Relaxed structures: P21/c ZnAs2(100) on I-42d MgGeP2(100)

2 cells of ZnAs2(100) on 2 of MgGeP2(100), with [01-1] along [001]; the film is strained by +4.5% and −4.7% in the plane and +0.4% along its normal. The learned potential PET-MAD placed the film on the substrate, for up to three pairs of terminations. DFT then relaxed up to 6 Å on each side of the interface, with the rest of the substrate held and the rest of the film rigid, and the same atoms of each slab alone.

The interface (96 As, 28 Ge, 28 Mg, 56 P and 48 Zn atoms), relaxed in r2SCAN+rVV10:
256
Lattice="0 10.5878 0 -11.4915 0 0 0 0 60.48" pbc="T T F"
P -7.592 5.692 6.965
P -1.846 5.692 6.965
P -9.252 4.255 7.146
P -3.507 4.255 7.146
Ge -8.159 2.536 8.402
Ge -2.413 2.536 8.402
Ge -11.457 5.057 8.457
Ge -5.711 5.057 8.457
Mg -8.315 7.465 8.593
Mg -2.57 7.465 8.593
Mg -6.227 0.74 8.814
Mg -0.481 0.74 8.814
P -9.763 1.377 9.757
P -4.017 1.377 9.757
P -10.331 6.672 9.764
P -4.585 6.672 9.764
P -6.992 3.845 9.956
P -1.246 3.845 9.956
P -7.185 9.283 9.975
P -1.44 9.283 9.975
Mg -8.643 5.29 11.265
Mg -2.897 5.29 11.265
Ge -11.488 7.956 11.3
Ge -5.742 7.956 11.3
Ge -8.653 10.586 11.277
Ge -2.907 10.586 11.277
Mg -11.322 2.516 11.429
Mg -5.577 2.516 11.429
P -10.055 9.264 12.567
P -4.309 9.264 12.567
P -7.356 1.323 12.74
P -1.61 1.323 12.74
P -7.009 6.617 12.74
P -1.263 6.617 12.74
P -10.055 3.97 12.913
P -4.309 3.97 12.913
Mg -5.746 0 14.176
Mg 0 0 14.176
Ge -8.619 2.647 14.176
Ge -2.873 2.647 14.176
Ge -5.746 5.294 14.176
Ge 0 5.294 14.176
Mg -8.619 7.941 14.176
Mg -2.873 7.941 14.176
P -7.182 3.97 15.439
P -1.436 3.97 15.439
P -9.882 1.323 15.613
P -4.136 1.323 15.613
P -10.228 6.617 15.613
P -4.483 6.617 15.613
P -7.182 9.264 15.786
P -1.436 9.264 15.786
Ge -8.619 0 17.049
Ge -2.873 0 17.049
Mg -5.746 2.647 17.049
Mg 0 2.647 17.049
Mg -8.619 5.294 17.049
Mg -2.873 5.294 17.049
Ge -5.746 7.941 17.049
Ge 0 7.941 17.049
P -10.055 9.264 18.312
P -4.309 9.264 18.312
P -7.356 1.323 18.486
P -1.61 1.323 18.486
P -7.009 6.617 18.486
P -1.263 6.617 18.486
P -10.055 3.97 18.659
P -4.309 3.97 18.659
Mg -5.746 0 19.922
Mg 0 0 19.922
Ge -8.619 2.647 19.922
Ge -2.873 2.647 19.922
Ge -5.746 5.294 19.922
Ge 0 5.294 19.922
Mg -8.619 7.941 19.922
Mg -2.873 7.941 19.922
P -7.182 3.97 21.185
P -1.436 3.97 21.185
P -9.882 1.323 21.358
P -4.136 1.323 21.358
P -10.228 6.617 21.358
P -4.483 6.617 21.358
P -7.159 9.216 21.51
P -1.458 9.236 21.556
Mg -0.086 2.581 22.739
Ge -8.57 10.575 22.74
Mg -5.677 2.702 22.78
Mg -2.864 5.29 22.786
Mg -8.564 5.368 22.775
Ge -5.742 7.937 22.839
Ge -11.476 7.969 22.83
Ge -2.853 10.573 22.843
P -7.343 1.372 24.098
P -10.036 9.347 24.09
P -10.046 3.931 24.155
P -4.398 9.353 24.178
P -1.596 1.256 24.294
P -6.995 6.635 24.312
P -1.254 6.61 24.277
P -4.208 3.936 24.421
Ge -8.839 2.447 25.543
Ge -11.411 5.134 25.518
Mg -3.141 7.652 25.507
Mg -10.934 0.67 25.567
Ge -5.857 5.04 25.614
Mg -8.552 8.086 25.694
Ge -3.116 2.289 25.785
Mg -6.173 10.543 25.764
P -7.294 3.65 26.822
P -1.419 3.697 26.773
P -10.108 6.432 26.923
P -4.484 6.239 27.133
Zn -7.825 9.555 27.854
As -5.199 1.481 28.031
As -0.067 2.101 27.951
Zn -8.745 4.95 28.029
Zn -2.857 4.838 28.212
As -0.074 7.669 28.203
As -5.958 7.566 28.364
Zn -3.481 10.528 28.63
As -9.993 3.358 29.44
As -6.97 0.575 29.521
As -1.401 0.729 29.527
As -4.218 3.263 29.491
As -9.756 8.807 29.47
As -1.279 6.067 29.634
As -7.211 5.916 29.673
As -4.249 8.563 29.793
Zn -8.506 1.955 30.88
Zn -11.344 10.004 30.95
As -2.78 2.032 31.044
As -11.378 4.63 30.991
Zn -5.678 4.567 30.988
As -8.568 7.343 31.048
Zn -2.708 7.245 31.156
As -5.682 9.947 31.172
As -9.914 0.684 32.359
As -7.148 3.315 32.367
As -4.21 5.894 32.363
As -1.323 8.698 32.375
Zn -4.189 0.697 32.496
Zn -1.336 3.355 32.463
Zn -9.967 5.957 32.462
Zn -7.13 8.601 32.512
As -11.294 1.964 33.88
As -5.786 2 33.89
As -8.418 4.668 33.927
As -2.867 4.662 33.922
As -5.549 7.258 33.88
As -0.04 7.294 33.89
As -8.613 9.956 33.922
As -2.672 9.962 33.927
As -9.52 2.931 35.248
As -4.68 3.707 35.247
As -3.774 8.225 35.248
As -10.426 9.001 35.247
Zn -0.731 0.155 35.278
Zn -7.701 1.212 35.278
Zn -6.476 5.449 35.278
Zn -1.955 6.505 35.278
As -6.632 0.299 37.285
As -1.79 1.075 37.286
Zn -3.615 2.791 37.255
Zn -10.586 3.85 37.254
As -0.886 5.593 37.285
As -7.536 6.369 37.286
Zn -9.361 8.085 37.255
Zn -4.84 9.144 37.254
As -5.527 2.002 38.645
As -8.64 4.63 38.604
As -2.699 4.633 38.61
As -11.273 7.296 38.645
As -8.444 9.927 38.61
As -2.894 9.924 38.604
As -0.012 2.041 38.653
As -5.758 7.335 38.653
Zn -9.964 0.669 40.039
Zn -7.099 3.325 40.034
Zn -4.218 5.963 40.039
Zn -1.353 8.619 40.034
As -4.202 0.648 40.18
As -1.372 3.352 40.186
As -9.947 5.942 40.18
As -7.118 8.646 40.186
As -8.554 2.023 41.429
As -5.634 4.614 41.421
As -2.808 7.317 41.429
As -11.38 9.908 41.421
Zn -2.788 2.002 41.567
Zn -11.403 4.644 41.576
Zn -8.534 7.296 41.567
Zn -5.657 9.938 41.576
As -1.242 0.638 42.955
As -7.225 0.675 42.966
As -9.857 3.343 43.002
As -4.306 3.336 42.998
As -6.987 5.932 42.955
As -1.479 5.969 42.966
As -10.052 8.63 42.998
As -4.111 8.637 43.002
As -10.959 1.606 44.324
As -6.119 2.381 44.323
As -5.213 6.9 44.324
As -0.373 7.675 44.323
Zn -7.915 4.124 44.353
Zn -3.394 5.18 44.354
Zn -2.169 9.418 44.353
Zn -9.139 10.474 44.354
Zn -5.054 1.465 46.331
Zn -0.534 2.525 46.33
Zn -10.8 6.759 46.331
Zn -6.279 7.819 46.33
As -2.325 4.268 46.36
As -8.974 5.043 46.362
As -8.071 9.562 46.36
As -3.229 10.337 46.362
As -6.966 0.677 47.721
As -1.451 0.715 47.729
As -10.078 3.304 47.679
As -4.137 3.307 47.685
As -7.197 6.009 47.729
As -1.22 5.971 47.721
As -9.883 8.601 47.685
As -4.333 8.598 47.679
Zn -8.537 2.016 49.073
Zn -5.63 4.651 49.077
Zn -2.792 7.31 49.073
Zn -11.375 9.945 49.077
As -2.821 2.02 49.275
As -11.383 4.615 49.265
As -8.566 7.314 49.275
As -5.637 9.909 49.265
As -9.99 0.722 50.488
As -7.053 3.295 50.453
As -4.244 6.016 50.488
As -1.307 8.589 50.453
Zn -1.353 3.316 50.647
Zn -7.098 8.61 50.647
Zn -4.236 0.675 50.666
Zn -9.982 5.969 50.666
As -2.877 4.647 52.038
As -8.371 4.674 52.006
As -8.623 9.941 52.038
As -2.626 9.968 52.006
As -5.79 1.95 52.07
As -11.344 2.027 52.087
As -0.044 7.244 52.07
As -5.598 7.321 52.087
Zn -9.121 2.579 52.967
Zn -5.07 4.076 52.975
Zn -3.375 7.873 52.967
Zn -10.816 9.37 52.975
As -1.007 0.431 53.528
As -7.473 0.902 53.526
As -6.752 5.725 53.528
As -1.727 6.196 53.526

The strained slab of P21/c ZnAs2(100) alone (96 As and 48 Zn atoms), relaxed in r2SCAN+rVV10:
144
Lattice="0 10.5878 0 -11.4915 0 0 0 0 40.32" pbc="T T F"
As -5.241 1.788 7.422
As -0.265 2.274 7.427
As -10.986 7.082 7.422
As -6.01 7.568 7.427
Zn -3.606 0.076 7.971
Zn -1.937 3.952 7.968
Zn -9.352 5.37 7.971
Zn -7.683 9.246 7.968
As -1.4 0.659 8.853
As -6.928 0.77 8.885
As -4.099 3.321 8.93
As -7.146 5.953 8.853
As -1.183 6.064 8.885
As -9.845 8.615 8.93
As -10.153 3.309 8.965
As -4.407 8.603 8.965
Zn -8.521 2.014 10.314
Zn -5.651 4.656 10.327
Zn -2.775 7.308 10.314
Zn -11.397 9.949 10.327
As -2.75 1.939 10.463
As -11.461 4.693 10.501
As -8.495 7.233 10.463
As -5.715 9.987 10.501
As -9.929 0.658 11.704
As -7.117 3.36 11.717
As -4.184 5.952 11.704
As -1.371 8.654 11.717
Zn -4.218 0.665 11.879
Zn -1.377 3.315 11.868
Zn -9.964 5.959 11.879
Zn -7.122 8.609 11.868
As -11.297 1.966 13.238
As -5.788 2.003 13.248
As -5.551 7.26 13.238
As -0.043 7.297 13.248
As -8.42 4.671 13.285
As -2.869 4.664 13.28
As -8.615 9.958 13.28
As -2.675 9.965 13.285
Zn -0.733 0.158 14.635
Zn -7.703 1.214 14.636
As -9.522 2.934 14.606
As -4.683 3.709 14.605
Zn -6.479 5.452 14.635
Zn -1.957 6.508 14.636
As -3.776 8.228 14.606
As -10.429 9.003 14.605
As -6.635 0.302 16.642
As -1.792 1.077 16.644
Zn -3.618 2.793 16.613
Zn -10.589 3.853 16.612
As -0.889 5.596 16.642
As -7.538 6.371 16.644
Zn -9.363 8.087 16.613
Zn -4.843 9.147 16.612
As -5.53 2.005 18.003
As -0.015 2.043 18.011
As -8.642 4.632 17.961
As -2.701 4.635 17.967
As -11.275 7.299 18.003
As -5.76 7.337 18.011
As -8.447 9.929 17.967
As -2.896 9.926 17.961
Zn -9.966 0.672 19.397
Zn -7.101 3.328 19.392
Zn -4.221 5.965 19.397
Zn -1.355 8.622 19.392
As -4.204 0.651 19.537
As -1.375 3.354 19.544
As -9.95 5.945 19.537
As -7.12 8.648 19.544
As -8.556 2.026 20.787
As -5.637 4.616 20.779
As -2.811 7.32 20.787
As -11.383 9.91 20.779
Zn -2.79 2.005 20.925
Zn -11.405 4.646 20.933
Zn -8.536 7.299 20.925
Zn -5.659 9.94 20.933
As -1.244 0.641 22.313
As -7.227 0.677 22.323
As -6.99 5.935 22.313
As -1.481 5.971 22.323
As -9.859 3.345 22.36
As -4.308 3.338 22.355
As -10.054 8.632 22.355
As -4.113 8.639 22.36
As -10.961 1.608 23.682
As -6.122 2.384 23.68
Zn -7.918 4.126 23.711
Zn -3.396 5.182 23.712
As -5.215 6.902 23.682
As -0.376 7.678 23.68
Zn -2.172 9.42 23.711
Zn -9.142 10.476 23.712
Zn -5.056 1.468 25.689
Zn -0.536 2.527 25.687
As -2.328 4.27 25.718
As -8.977 5.045 25.719
Zn -10.802 6.762 25.689
Zn -6.282 7.821 25.687
As -8.073 9.564 25.718
As -3.231 10.339 25.719
As -10.081 3.306 27.037
As -4.14 3.31 27.043
As -9.886 8.604 27.043
As -4.335 8.6 27.037
As -6.968 0.679 27.078
As -1.453 0.718 27.086
As -7.199 6.012 27.086
As -1.223 5.973 27.078
Zn -8.54 2.018 28.43
Zn -5.632 4.653 28.434
Zn -2.794 7.312 28.43
Zn -11.378 9.947 28.434
As -2.823 2.022 28.633
As -11.385 4.617 28.623
As -8.569 7.316 28.633
As -5.64 9.911 28.623
As -9.992 0.724 29.846
As -7.055 3.298 29.811
As -4.247 6.018 29.846
As -1.309 8.592 29.811
Zn -4.239 0.677 30.024
Zn -1.355 3.319 30.005
Zn -9.984 5.971 30.024
Zn -7.101 8.613 30.005
As -11.347 2.029 31.445
As -5.792 1.952 31.428
As -2.88 4.649 31.396
As -8.374 4.677 31.363
As -0.046 7.246 31.428
As -5.601 7.323 31.445
As -8.626 9.943 31.396
As -2.628 9.971 31.363
Zn -9.123 2.582 32.325
Zn -5.072 4.079 32.333
Zn -3.377 7.876 32.325
Zn -10.818 9.372 32.333
As -1.009 0.433 32.886
As -7.475 0.904 32.883
As -6.755 5.727 32.886
As -1.73 6.198 32.883

The interface (96 As, 28 Ge, 28 Mg, 56 P and 48 Zn atoms), relaxed in r2SCAN+rVV10:
256
Lattice="0 10.5878 0 -11.4915 0 0 0 0 60.48" pbc="T T F"
P -10.723 8.489 6.734
P -4.978 8.489 6.734
P -6.492 6.987 6.938
P -0.746 6.987 6.938
Mg -8.725 7.796 8.15
Mg -2.979 7.796 8.15
Ge -9.086 3.184 8.424
Ge -3.34 3.184 8.424
Mg -11.207 10.153 8.495
Mg -5.461 10.153 8.495
Ge -5.985 5.594 8.616
Ge -0.24 5.594 8.616
P -7.158 3.839 9.542
P -1.412 3.839 9.542
P -9.797 1.324 9.689
P -4.052 1.324 9.689
P -10.124 6.554 9.938
P -4.378 6.554 9.938
P -7.271 9.187 9.938
P -1.525 9.187 9.938
Mg -11.453 2.579 11.221
Mg -5.707 2.579 11.221
Ge -11.478 7.936 11.247
Ge -5.732 7.936 11.247
Ge -8.606 10.585 11.243
Ge -2.861 10.585 11.243
Mg -8.523 5.184 11.294
Mg -2.777 5.184 11.294
P -10.055 9.264 12.516
P -4.309 9.264 12.516
P -7.356 1.323 12.689
P -1.61 1.323 12.689
P -7.009 6.617 12.689
P -1.263 6.617 12.689
P -10.055 3.97 12.863
P -4.309 3.97 12.863
Mg -5.746 0 14.126
Mg 0 0 14.126
Ge -8.619 2.647 14.126
Ge -2.873 2.647 14.126
Ge -5.746 5.294 14.126
Ge 0 5.294 14.126
Mg -8.619 7.941 14.126
Mg -2.873 7.941 14.126
P -7.182 3.97 15.389
P -1.436 3.97 15.389
P -9.882 1.323 15.562
P -4.136 1.323 15.562
P -10.228 6.617 15.562
P -4.483 6.617 15.562
P -7.182 9.264 15.735
P -1.436 9.264 15.735
Ge -8.619 0 16.999
Ge -2.873 0 16.999
Mg -5.746 2.647 16.999
Mg 0 2.647 16.999
Mg -8.619 5.294 16.999
Mg -2.873 5.294 16.999
Ge -5.746 7.941 16.999
Ge 0 7.941 16.999
P -10.055 9.264 18.262
P -4.309 9.264 18.262
P -7.356 1.323 18.435
P -1.61 1.323 18.435
P -7.009 6.617 18.435
P -1.263 6.617 18.435
P -10.055 3.97 18.608
P -4.309 3.97 18.608
Mg -5.746 0 19.871
Mg 0 0 19.871
Ge -8.619 2.647 19.871
Ge -2.873 2.647 19.871
Ge -5.746 5.294 19.871
Ge 0 5.294 19.871
Mg -8.619 7.941 19.871
Mg -2.873 7.941 19.871
P -7.182 3.97 21.135
P -1.436 3.97 21.135
P -9.882 1.323 21.308
P -4.136 1.323 21.308
P -10.228 6.617 21.308
P -4.483 6.617 21.308
P -7.228 9.329 21.528
P -1.48 9.37 21.502
Mg -8.793 5.118 22.584
Mg -3.107 5.059 22.632
Ge -5.776 7.959 22.725
Ge -0.055 7.987 22.695
Mg -5.761 2.55 22.806
Mg -11.438 2.647 22.817
Ge -8.657 0.041 22.866
Ge -2.852 0.117 22.861
P -7.071 6.354 23.81
P -1.447 6.488 23.759
P -10.111 9.222 24.115
P -4.361 9.351 24.056
P -7.413 1.394 24.388
P -1.518 1.403 24.425
P -4.277 3.827 24.495
P -10.024 4.087 24.475
Ge -0.523 5.054 25.281
Mg -8.977 7.243 25.301
Mg -3.115 7.578 25.309
Ge -6.206 4.851 25.354
Mg -6.011 10.341 25.708
Ge -8.278 3.162 25.786
Ge -2.395 3.203 25.787
Mg -0.114 10.405 25.878
P -5.36 6.719 26.536
P -6.994 8.16 26.542
P -11.264 6.784 26.78
P -1.268 8.38 26.829
As -10.461 0.921 28.242
Zn -8.732 2.719 28.184
Zn -1.943 3.514 28.225
As -5.609 0.378 28.444
Zn -7.252 9.104 28.624
As -0.155 5.473 28.668
As -4.582 6.572 28.731
Zn -2.662 8.242 28.674
As -0.728 1.903 29.642
As -6.819 2.054 29.699
As -3.685 4.492 29.727
As -9.559 4.57 29.665
As -9.362 9.845 29.682
As -3.856 10.006 29.843
As -1.037 7.184 30.127
As -6.459 7.337 30.061
As -8.077 0.649 31.247
Zn -2.234 0.687 31.193
As -10.903 3.238 31.207
Zn -5.248 3.22 31.182
Zn -8.073 5.866 31.224
Zn -10.858 8.603 31.238
As -2.41 5.725 31.442
As -5.074 8.659 31.489
As -3.703 1.99 32.579
As -6.635 4.552 32.611
As -9.44 7.268 32.599
As -0.882 9.879 32.601
Zn -9.483 1.947 32.704
Zn -0.796 4.503 32.733
Zn -6.663 9.947 32.722
Zn -3.708 7.209 32.795
As -11.054 0.632 34.133
As -5.071 0.668 34.123
As -5.308 5.926 34.133
As -10.816 5.962 34.123
As -7.94 3.257 34.17
As -2.389 3.264 34.165
As -8.135 8.558 34.165
As -2.194 8.551 34.17
Zn -1.477 1.42 35.521
Zn -5.998 2.477 35.521
As -4.202 4.219 35.49
As -9.042 4.995 35.491
Zn -7.223 6.714 35.521
Zn -0.253 7.771 35.521
As -9.948 9.513 35.49
As -3.296 10.289 35.491
As -7.058 1.557 37.529
As -0.408 2.333 37.528
Zn -10.108 4.075 37.497
Zn -3.137 5.135 37.498
As -1.312 6.851 37.529
As -6.154 7.627 37.528
Zn -4.362 9.369 37.497
Zn -8.883 10.429 37.498
As -8.162 3.296 38.847
As -2.416 8.59 38.847
As -10.795 0.629 38.888
As -5.28 0.591 38.896
As -2.221 3.293 38.853
As -11.026 5.885 38.896
As -5.049 5.923 38.888
As -7.966 8.587 38.853
Zn -3.74 1.963 40.282
Zn -6.621 4.6 40.277
Zn -9.486 7.257 40.282
Zn -0.875 9.894 40.277
As -9.469 1.984 40.423
As -0.894 4.574 40.429
As -3.724 7.277 40.423
As -6.64 9.868 40.429
As -2.33 0.608 41.672
As -5.156 3.312 41.664
As -8.076 5.902 41.672
As -10.902 8.606 41.664
Zn -8.056 0.63 41.81
Zn -10.925 3.282 41.819
Zn -2.31 5.924 41.81
Zn -5.179 8.576 41.819
As -6.509 1.993 43.198
As -1.001 1.957 43.209
As -9.379 4.583 43.245
As -3.828 4.59 43.24
As -6.747 7.251 43.209
As -0.764 7.287 43.198
As -9.573 9.884 43.24
As -3.633 9.877 43.245
As -11.387 0.251 44.566
As -4.735 1.026 44.567
Zn -2.916 2.746 44.597
Zn -7.437 3.802 44.596
As -5.641 5.544 44.566
As -10.481 6.32 44.567
Zn -8.661 8.04 44.597
Zn -1.691 9.096 44.596
Zn -5.801 0.107 46.573
Zn -10.322 1.167 46.574
As -8.496 2.883 46.605
As -1.847 3.658 46.603
Zn -0.056 5.401 46.573
Zn -4.576 6.46 46.574
As -2.751 8.177 46.605
As -7.593 8.952 46.603
As -9.6 4.622 47.922
As -3.659 4.619 47.928
As -9.405 9.912 47.928
As -3.855 9.916 47.922
As -6.719 1.917 47.972
As -0.742 1.955 47.964
As -6.488 7.249 47.964
As -0.973 7.211 47.972
Zn -2.314 0.616 49.316
Zn -5.152 3.275 49.32
Zn -8.059 5.91 49.316
Zn -10.897 8.569 49.32
As -8.088 0.612 49.518
As -10.905 3.311 49.508
As -2.342 5.906 49.518
As -5.159 8.605 49.508
As -3.766 1.91 50.731
As -6.575 4.63 50.696
As -9.512 7.204 50.731
As -0.829 9.924 50.696
Zn -9.504 1.957 50.909
Zn -0.874 4.609 50.89
Zn -3.758 7.251 50.909
Zn -6.62 9.903 50.89
As -7.893 3.251 52.249
As -2.148 8.545 52.249
As -5.12 0.605 52.33
As -11.057 0.682 52.313
As -2.4 3.279 52.281
As -10.866 5.899 52.33
As -5.312 5.976 52.313
As -8.145 8.573 52.281
Zn -2.897 0.052 53.21
Zn -4.592 3.85 53.218
Zn -8.643 5.346 53.21
Zn -10.338 9.144 53.218
As -1.249 1.73 53.769
As -6.274 2.201 53.771
As -6.995 7.024 53.769
As -0.529 7.495 53.771
